Monoclinic HfZr3Ni2Ge2Si2 from first principles

This crystal was modelled from Hf2NiGeSi (C2/m; itself a constructed crystal) by replacing 75% of the Hf by Zr in an ordered pattern.

Method
Structure relaxed by r2SCAN in the program VASP. Also run on that structure: BEEF-vdW (VASP). Relaxed separately: the machine-learned potential SevenNet-l3i5.

Computing times, on virtual CPUs of a shared Intel Xeon server
Method | k-points | One run
r2SCAN (VASP) | 10×10×4 | not given
r2SCAN (GPAW) | 10×10×4 | 16 min on 8 CPUs
BEEF-vdW (VASP) | 10×10×4 | not given
SevenNet-l3i5 | n/a | 1 s on 1 CPU
One run is the wall time to compute the 10-atom cell from scratch, at fixed geometry with those k-points, plus any analysis of its bands, orbitals and charges, which differs between methods.

The properties listed below are for a state with no moment on Ni. BEEF-vdW is a GGA with nonlocal correlation for dispersion forces, fitted with surface chemistry in mind. The density of states is a broadened average over interpolated bands, and can be 20% or more from the value at the Fermi level itself.

Structure
The crystal is monoclinic (Cm). Its primitive cell in fractional coordinates:
a, b, c = 5.288, 5.288, 9.596 Å; α, β, γ = 115.92°, 115.92°, 43.28°
Si 0.354 0.354 0.9363
Si 0.6461 0.6461 0.0648
Ni 0.2777 0.2777 0.1444
Ni 0.7221 0.7221 0.8581
Ge 0.4763 0.4763 0.6193
Ge 0.5238 0.5238 0.379
Zr 0.001 0.001 0.1714
Zr 0.9994 0.9994 0.8287
Zr 0.1884 0.1884 0.6059
Hf 0.8111 0.8111 0.3922

Properties
Property | Method and value
Formation energy (eV/atom) | r2SCAN gives −0.897, SevenNet-l3i5 gives −0.883
Volume per atom (Å³) | r2SCAN gives 16.24, SevenNet-l3i5 gives 16.47
Bulk modulus (GPa) | SevenNet-l3i5 gives 152
Density of states within 0.4 eV of E_F (states/eV per atom) | r2SCAN gives 0.50, BEEF-vdW gives 0.54

It has no band gap in r2SCAN, and the states at the Fermi level are mainly Zr d and Ni d.

Stability
At 0 K, SevenNet-l3i5 finds no imaginary vibration in a supercell of 40 atoms. Its r2SCAN energy of mixing from Hf2NiGeSi and Zr2NiGeSi in the C2/m structure is +6 meV/atom.